Relaxed structures: Fd-3m Ge(110) on Pbam Ca2SnO4(101)

3 cells of Ge(110) on 1 of Ca2SnO4(101), with [1-1-2] along [10-1]; the film is strained by −1.2% and −4.6% in the plane and +2.3% along its normal. The learned potential PET-MAD placed the film on the substrate, for up to three pairs of terminations. DFT then relaxed up to 6 Å on each side of the interface, with the rest of the substrate held and the rest of the film rigid, and the same atoms of each slab alone.

The interface (Ca26Ge66H6O52Sn13), relaxed in r2SCAN+rVV10:
163
Lattice="6.612 0 0 0 9.6804 0 0 0 56" pbc="T T F"
O 5.605 3.101 7.377
O 1.818 4.417 7.375
Ca 2.651 6.386 7.599
Ca 3.397 2.906 7.829
Sn 6.514 4.737 7.93
O 0.427 6.706 8.037
O 4.245 0.355 8.54
O 4.538 5.499 8.529
O 1.658 1.763 8.819
Ca 5.302 7.932 8.939
Ca 6 1.692 9.177
Sn 2.438 0.045 9.39
O 2.933 7.764 9.444
O 0.106 4.415 9.967
O 0.433 9.137 9.966
O 4.084 3.009 10.134
Ca 1.092 6.633 10.401
Sn 4.742 4.872 10.568
Ca 1.826 3.113 10.762
O 5.438 6.75 10.973
O 2.655 0.42 11.392
O 2.827 5.352 11.364
O 0.004 1.847 11.57
Ca 3.619 7.895 11.823
Sn 0.641 9.668 12.022
Ca 4.364 1.798 12.161
O 1.336 7.797 12.404
O 5.097 4.365 12.638
O 5.326 9.205 12.768
O 2.471 2.97 13.025
Ca 6.111 6.599 13.214
Sn 3.155 4.84 13.413
Ca 0.199 3.082 13.613
O 3.838 6.711 13.802
O 0.983 0.475 14.059
O 1.212 5.316 14.189
O 4.97 1.871 14.445
Ca 1.997 7.922 14.635
Sn 5.653 0 14.834
Ca 2.697 1.759 15.033
O 6.336 7.81 15.223
O 3.482 4.365 15.479
O 3.711 9.205 15.609
O 0.856 2.97 15.866
Ca 4.495 6.599 16.055
Sn 1.54 4.84 16.254
Ca 5.196 3.082 16.453
O 2.223 6.711 16.643
O 5.98 0.475 16.899
O 6.209 5.316 17.03
O 3.355 1.871 17.286
Ca 0.382 7.922 17.476
Sn 4.038 0 17.675
Ca 1.082 1.759 17.874
O 4.721 7.81 18.063
O 1.867 4.365 18.32
O 2.096 9.205 18.45
O 5.853 2.97 18.707
Ca 2.88 6.599 18.896
Sn 6.536 4.84 19.095
Ca 3.58 3.082 19.294
O 0.608 6.711 19.484
O 4.365 0.475 19.74
O 4.587 5.29 19.892
O 1.759 1.89 20.12
Ca 5.345 7.91 20.331
Sn 2.433 0.003 20.472
Ca 6.077 1.802 20.705
O 3.063 7.801 20.907
O 0.441 9.266 21.082
O 0.283 4.337 21.155
O 4.255 2.957 21.595
Ca 1.271 6.499 21.732
Sn 4.947 4.831 21.962
Ca 2.022 3.027 22.146
O 5.596 6.708 22.295
O 2.634 0.478 22.546
O 3.053 5.361 22.884
O 0.14 1.861 23.042
Sn 0.634 9.582 23.091
Ca 3.616 7.916 23.209
Ca 4.402 1.59 23.627
O 1.379 7.836 23.638
O 5.398 9.184 23.748
O 5.397 4.452 23.972
O 2.721 2.937 24.384
Ca 6.19 6.79 24.526
Ca 0.525 3.157 24.874
Sn 3.455 4.772 24.906
O 3.887 6.977 25.423
O 1.433 5.14 25.487
Ge 5.537 1.675 26.849
Ge 3.066 7.872 26.791
Ge 0.625 7.756 27.003
Ge 3.398 0.632 27.148
Ge 5.025 4.132 27.065
Ge 0.639 5.327 27.161
Ge 2.026 1.701 28.959
Ge 1.88 4.173 28.984
Ge 4.179 7.462 29.039
Ge 6.316 0.997 29.101
Ge 4.122 5.024 29.111
Ge 6.442 8.285 29.185
Ge 3.017 0.984 31.106
Ge 5.264 1.824 31.121
Ge 5.2 4.231 31.135
Ge 0.859 4.963 31.082
Ge 3.078 8.247 31.084
Ge 0.844 7.391 31.168
Ge 6.317 0.986 33.153
Ge 1.957 1.791 33.153
Ge 1.909 4.213 33.153
Ge 4.161 5.017 33.153
Ge 4.113 7.439 33.153
Ge 6.365 8.244 33.153
Ge 3.011 0.986 35.2
Ge 5.263 1.791 35.2
Ge 5.215 4.213 35.2
Ge 0.855 5.017 35.2
Ge 0.807 7.439 35.2
Ge 3.059 8.244 35.2
Ge 6.317 0.986 37.248
Ge 1.957 1.791 37.247
Ge 1.909 4.213 37.248
Ge 4.161 5.017 37.247
Ge 4.113 7.439 37.248
Ge 6.365 8.244 37.247
Ge 3.011 0.986 39.295
Ge 5.263 1.791 39.294
Ge 5.215 4.213 39.295
Ge 0.855 5.017 39.294
Ge 0.807 7.439 39.295
Ge 3.059 8.244 39.294
Ge 6.317 0.986 41.342
Ge 1.957 1.791 41.341
Ge 1.909 4.213 41.342
Ge 4.161 5.017 41.341
Ge 4.113 7.439 41.342
Ge 6.365 8.244 41.341
Ge 3.013 0.984 43.382
Ge 5.265 1.79 43.381
Ge 5.217 4.211 43.382
Ge 0.857 5.017 43.381
Ge 0.809 7.438 43.382
Ge 3.061 8.244 43.381
Ge 6.313 0.989 45.427
Ge 1.962 1.787 45.425
Ge 1.905 4.215 45.427
Ge 4.165 5.014 45.425
Ge 4.109 7.442 45.427
Ge 6.37 8.241 45.425
Ge 3.01 0.978 47.461
Ge 5.259 1.797 47.46
Ge 5.214 4.205 47.461
Ge 0.851 5.024 47.46
Ge 0.806 7.431 47.461
Ge 3.055 8.251 47.46
H 6.065 1.265 48.657
H 2.202 1.51 48.656
H 1.657 4.492 48.657
H 4.406 4.737 48.656
H 3.861 7.719 48.657
H 6.61 7.964 48.656

The strained slab of Fd-3m Ge(110) alone (Ge66H6), relaxed in r2SCAN+rVV10:
72
Lattice="6.612 0 0 0 9.6804 0 0 0 35.84" pbc="T T F"
Ge 2.626 0.954 6.916
Ge 4.83 4.18 6.916
Ge 0.422 7.407 6.916
Ge 4.735 1.853 7.726
Ge 0.327 5.079 7.726
Ge 2.531 8.306 7.726
Ge 1.976 1.718 9.269
Ge 4.179 4.945 9.269
Ge 6.383 8.172 9.269
Ge 6.283 0.92 9.353
Ge 1.875 4.147 9.353
Ge 4.079 7.374 9.353
Ge 2.964 0.906 11.366
Ge 5.228 1.71 11.413
Ge 5.168 4.132 11.366
Ge 0.82 4.937 11.413
Ge 0.76 7.359 11.366
Ge 3.024 8.164 11.413
Ge 6.286 0.895 13.436
Ge 1.927 1.699 13.435
Ge 1.878 4.121 13.436
Ge 4.131 4.926 13.435
Ge 4.082 7.348 13.436
Ge 6.335 8.153 13.435
Ge 2.98 0.895 15.483
Ge 5.233 1.699 15.482
Ge 5.184 4.121 15.483
Ge 0.825 4.926 15.482
Ge 0.776 7.348 15.483
Ge 3.029 8.153 15.482
Ge 6.286 0.895 17.53
Ge 1.927 1.699 17.529
Ge 1.878 4.121 17.53
Ge 4.131 4.926 17.529
Ge 4.082 7.348 17.53
Ge 6.335 8.153 17.529
Ge 2.98 0.895 19.577
Ge 5.233 1.699 19.577
Ge 5.184 4.121 19.577
Ge 0.825 4.926 19.577
Ge 0.776 7.348 19.577
Ge 3.029 8.153 19.577
Ge 6.286 0.895 21.624
Ge 1.927 1.699 21.623
Ge 1.878 4.121 21.624
Ge 4.131 4.926 21.623
Ge 4.082 7.348 21.624
Ge 6.335 8.153 21.623
Ge 2.982 0.893 23.664
Ge 5.234 1.699 23.663
Ge 5.186 4.12 23.664
Ge 0.826 4.926 23.663
Ge 0.778 7.346 23.664
Ge 3.03 8.153 23.663
Ge 6.282 0.897 25.709
Ge 1.931 1.696 25.707
Ge 1.874 4.124 25.709
Ge 4.135 4.923 25.707
Ge 4.078 7.351 25.709
Ge 6.339 8.149 25.707
Ge 2.98 0.887 27.743
Ge 5.228 1.706 27.742
Ge 5.184 4.113 27.743
Ge 0.82 4.933 27.742
Ge 0.776 7.34 27.743
Ge 3.024 8.159 27.742
H 6.035 1.174 28.939
H 2.172 1.419 28.939
H 1.627 4.401 28.939
H 4.376 4.646 28.939
H 3.831 7.628 28.939
H 6.58 7.872 28.939
